Relaxed surfaces of Li2BeGeSe4 (I-4)

Miller indices refer to the conventional cell with roughly a = 5.8 Å, c = 10.2 Å. A slab's termination, or an adsorbate's site, needn't be the most stable one. Unless it was free, the lattice is the bulk crystal's, which may come from another functional.

A (100) slab (4 Be, 4 Ge, 8 Li and 16 Se atoms), relaxed in r2SCAN+rVV10:
32
Lattice="5.7952 0 0 0 10.1622 0 0 0 25.7276" pbc="T T F"
Se 4.862 4.214 6.925
Se 1.522 1.326 7.288
Li 0.24 5.976 8.337
Ge 0.016 2.711 8.381
Li 3.285 4.473 8.778
Be 2.609 0.496 8.925
Se 1.628 8.879 9.716
Se 4.327 1.42 9.829
Se 1.21 4.057 10.022
Se 4.346 6.316 10.224
Li 0.046 0.031 11.273
Ge 2.862 7.736 11.39
Li 2.919 2.769 11.498
Be 5.79 5.234 11.508
Se 1.422 6.409 12.74
Se 4.135 9.132 12.796
Se 4.558 4.051 12.932
Se 1.475 1.328 12.988
Be 2.903 0.153 14.22
Li 5.773 7.85 14.23
Ge 0.035 2.655 14.338
Li 2.851 5.112 14.455
Se 4.347 1.235 15.504
Se 1.688 9.138 15.705
Se 4.365 6.501 15.899
Se 1.269 3.798 16.012
Be 0.288 5.577 16.803
Li 5.408 9.554 16.95
Ge 2.882 7.792 17.346
Li 2.657 0.895 17.391
Se 1.376 6.407 18.439
Se 3.83 9.295 18.803

A (121) slab (5 Be, 5 Ge, 10 Li and 20 Se atoms), relaxed in r2SCAN+rVV10 with the first 15 atoms held:
40
Lattice="6.5276 0 0 1.1898 10.4097 0 0 0 26.4014" pbc="T T F"
Se 5.667 1.639 11.032
Li 3.264 0.807 11.21
Se 4.891 5.397 11.353
Li 2.572 4.545 11.837
Se 4.147 8.829 12.053
Ge 1.881 8.284 12.465
Se 2.112 2.316 12.912
Be 6.528 1.613 13.093
Se 1.712 6.184 13.544
Li 5.836 5.352 13.721
Se 7.464 9.942 13.864
Li 5.145 9.091 14.349
Se 5.529 2.965 14.564
Ge 3.264 2.42 14.977
Se 4.685 6.861 15.423
Se 6.74 10.163 6.841
Se 4.717 3.614 7.871
Ge 4.918 9.621 7.929
Se 4.424 7.423 8.411
Be 2.881 2.855 8.609
Se 2.236 0.801 8.791
Li 1.963 6.773 8.775
Li 6.42 0.025 9.256
Se 1.555 4.334 9.448
Ge 5.803 3.735 9.928
Se 7.236 8.206 10.395
Be 5.122 7.452 10.586
Be 2.583 6.154 15.602
Se 3.128 0.332 16.081
Li 1.883 9.94 16.206
Se 2.178 4.055 16.287
Li 6.359 3.101 17.074
Se 1.599 7.376 17.206
Ge 5.78 6.877 17.56
Be 5.751 10.388 17.726
Se 6.383 0.845 18.142
Li 3.06 5.201 18.36
Se 5.522 4.916 18.718
Se 4.984 8.693 18.873
Li 2.386 9.246 18.863

A (102) slab (6 Be, 6 Ge, 12 Li and 24 Se atoms), relaxed in r2SCAN+rVV10 with the first 16 atoms held:
48
Lattice="5.7952 0 0 0 15.4145 0 0 0 23.8799" pbc="T T F"
Se 1.41 3.194 10.851
Li 2.898 1.171 11.036
Ge 2.898 5.025 11.036
Be 2.898 8.878 11.036
Li 2.898 12.732 11.036
Se 1.643 7.031 11.068
Se 1.487 10.609 11.107
Se 1.254 14.68 11.119
Se 4.308 8.722 12.761
Li 0 2.846 12.946
Li 0 6.7 12.946
Ge 0 10.553 12.946
Be 0 14.407 12.946
Se 4.385 0.723 13.017
Se 4.152 4.794 13.029
Se 4.541 12.559 12.978
Se 1.539 7.56 6.771
Se 0.932 3.738 7.065
Se 1.643 11.385 7.056
Li 2.734 5.306 7.329
Se 1.412 14.905 7.261
Li 2.494 1.876 7.483
Ge 2.557 9.337 7.635
Be 2.595 13.207 7.811
Be 0.133 3.38 8.986
Li 0.151 6.986 8.951
Se 4.353 13.041 8.971
Se 4.527 1.539 9.14
Li 0.038 11.078 9.084
Ge 5.766 14.982 9.139
Se 4.386 5.048 9.203
Se 4.232 9.134 9.22
Se 1.408 14.238 14.682
Be 2.896 4.416 14.831
Ge 2.947 0.625 14.921
Se 1.638 2.641 14.889
Se 1.586 6.301 14.933
Se 1.286 10.339 14.905
Li 2.962 8.495 14.963
Li 2.992 12.269 15.037
Ge 5.485 6.321 16.24
Be 5.436 10.222 16.308
Li 5.62 2.236 16.547
Li 5.409 13.759 16.58
Se 4.259 4.423 16.658
Se 3.978 0.431 16.966
Se 4.598 8.282 17.01
Se 4.198 11.626 17.09

A (001) slab (6 Be, 6 Ge, 12 Li and 24 Se atoms), relaxed in r2SCAN+rVV10 with the first 20 atoms held:
48
Lattice="8.1956 0 0 0 8.1956 0 0 0 29.3033" pbc="T T F"
Be 0 0 12.111
Li 4.098 0 12.111
Li 0 4.098 12.111
Be 4.098 4.098 12.111
Se 1.884 0.11 13.305
Se 2.214 3.988 13.305
Se 5.982 4.208 13.305
Se 6.311 8.086 13.305
Ge 2.049 2.049 14.652
Li 6.147 2.049 14.652
Li 2.049 6.147 14.652
Ge 6.147 6.147 14.652
Se 3.988 1.884 15.998
Se 0.11 2.214 15.998
Se 8.086 5.982 15.998
Se 4.208 6.311 15.998
Li 0 0 17.192
Be 4.098 0 17.192
Be 0 4.098 17.192
Li 4.098 4.098 17.192
Li 0 0 7.065
Se 6.283 3.723 7.935
Se 1.912 4.473 7.935
Be 4.098 0 8.049
Se 2.111 0.039 8.328
Se 6.085 8.156 8.328
Li 2.044 2.475 9.485
Li 6.151 5.721 9.485
Ge 6.163 2.2 9.567
Ge 2.033 5.995 9.567
Se 8.105 1.891 10.898
Se 4.205 2.196 10.925
Se 3.99 5.999 10.925
Se 0.091 6.305 10.898
Se 5.989 0.102 18.337
Se 2.207 8.094 18.337
Se 6.304 3.992 18.456
Se 1.891 4.203 18.456
Ge 6.223 1.961 19.781
Ge 1.973 6.234 19.781
Li 1.935 1.88 19.857
Li 6.26 6.316 19.857
Li 0 4.098 20.354
Be 4.098 4.098 20.999
Se 4.226 2.082 21.148
Se 3.969 6.114 21.148
Se 7.977 1.844 21.228
Se 0.219 6.352 21.228

A (100) slab (6 Be, 6 Ge, 12 Li and 24 Se atoms), relaxed in r2SCAN+rVV10 with the first 20 atoms held:
48
Lattice="5.7952 0 0 0 10.1622 0 0 0 31.5228" pbc="T T F"
Se 1.41 6.275 12.669
Se 4.541 3.887 12.825
Se 4.152 8.968 12.902
Se 1.487 1.194 13.058
Be 2.898 0 14.313
Ge 0 2.541 14.313
Li 2.898 5.081 14.313
Li 0 7.622 14.313
Se 4.308 1.194 15.567
Se 1.643 8.968 15.723
Se 1.254 3.887 15.8
Se 4.385 6.275 15.956
Li 0 0 17.21
Li 2.898 2.541 17.21
Be 0 5.081 17.21
Ge 2.898 7.622 17.21
Se 1.41 6.275 18.465
Se 4.541 3.887 18.62
Se 4.152 8.968 18.698
Se 1.487 1.194 18.853
Se 4.839 4.051 6.919
Se 1.541 1.187 7.26
Li 0.239 5.799 8.298
Ge 0.023 2.552 8.36
Li 3.3 4.397 8.789
Be 2.624 0.372 8.907
Se 4.355 1.251 9.815
Se 1.635 8.8 9.758
Se 1.22 3.908 9.99
Se 4.363 6.251 10.188
Li 0.042 10.059 11.347
Be 5.785 5.102 11.438
Ge 2.88 7.642 11.405
Li 2.886 2.574 11.461
Be 2.908 0.021 20.085
Ge 0.018 2.56 20.118
Li 0.011 7.655 20.062
Li 2.856 4.978 20.175
Se 4.329 1.17 21.335
Se 1.677 8.989 21.533
Se 4.338 6.332 21.708
Se 1.262 3.719 21.765
Be 0.273 5.453 22.616
Li 5.393 9.478 22.733
Li 2.659 0.718 23.225
Ge 2.874 7.633 23.163
Se 1.357 6.268 24.263
Se 3.854 9.132 24.604

A (121) slab (7 Be, 7 Ge, 14 Li and 28 Se atoms), relaxed in r2SCAN+rVV10 with the first 20 atoms held:
56
Lattice="6.5276 0 0 1.1898 10.4097 0 0 0 31.424" pbc="T T F"
Se 2.112 2.316 12.912
Be 6.528 1.613 13.093
Se 1.712 6.184 13.544
Li 5.836 5.352 13.721
Se 7.464 9.942 13.864
Li 5.145 9.091 14.349
Se 5.529 2.965 14.564
Ge 3.264 2.42 14.977
Se 4.685 6.861 15.423
Be 2.572 6.158 15.604
Se 3.095 0.32 16.055
Li 1.881 9.897 16.232
Se 2.319 4.078 16.376
Li 6.528 3.226 16.86
Se 1.574 7.51 17.075
Ge 5.836 6.965 17.488
Se 6.067 0.997 17.935
Be 3.955 0.294 18.116
Se 5.667 4.865 18.566
Li 3.264 4.033 18.744
Se 6.752 10.147 6.859
Se 4.705 3.601 7.859
Ge 4.939 9.595 7.958
Se 4.44 7.387 8.394
Be 2.884 2.823 8.615
Li 1.97 6.769 8.774
Se 2.267 0.767 8.852
Li 7.634 10.393 9.262
Se 1.55 4.318 9.417
Ge 5.804 3.713 9.908
Se 7.232 8.175 10.414
Be 5.124 7.392 10.57
Se 5.687 1.622 11.01
Li 3.274 0.778 11.317
Se 4.895 5.347 11.362
Li 2.529 4.554 11.811
Se 4.144 8.787 12.01
Ge 1.879 8.281 12.49
Se 4.865 8.618 18.858
Li 2.538 7.769 19.407
Se 2.984 1.649 19.604
Ge 0.729 1.094 20
Se 2.138 5.534 20.433
Be 6.558 4.829 20.616
Se 1.753 9.428 21.123
Li 5.829 8.637 21.205
Se 6.165 2.732 21.309
Li 3.825 1.78 22.111
Se 5.577 6.062 22.213
Ge 3.234 5.554 22.572
Be 3.195 9.064 22.757
Se 5.016 9.932 23.169
Li 0.513 3.88 23.378
Se 2.976 3.596 23.735
Se 2.432 7.362 23.892
Li 6.365 7.922 23.867
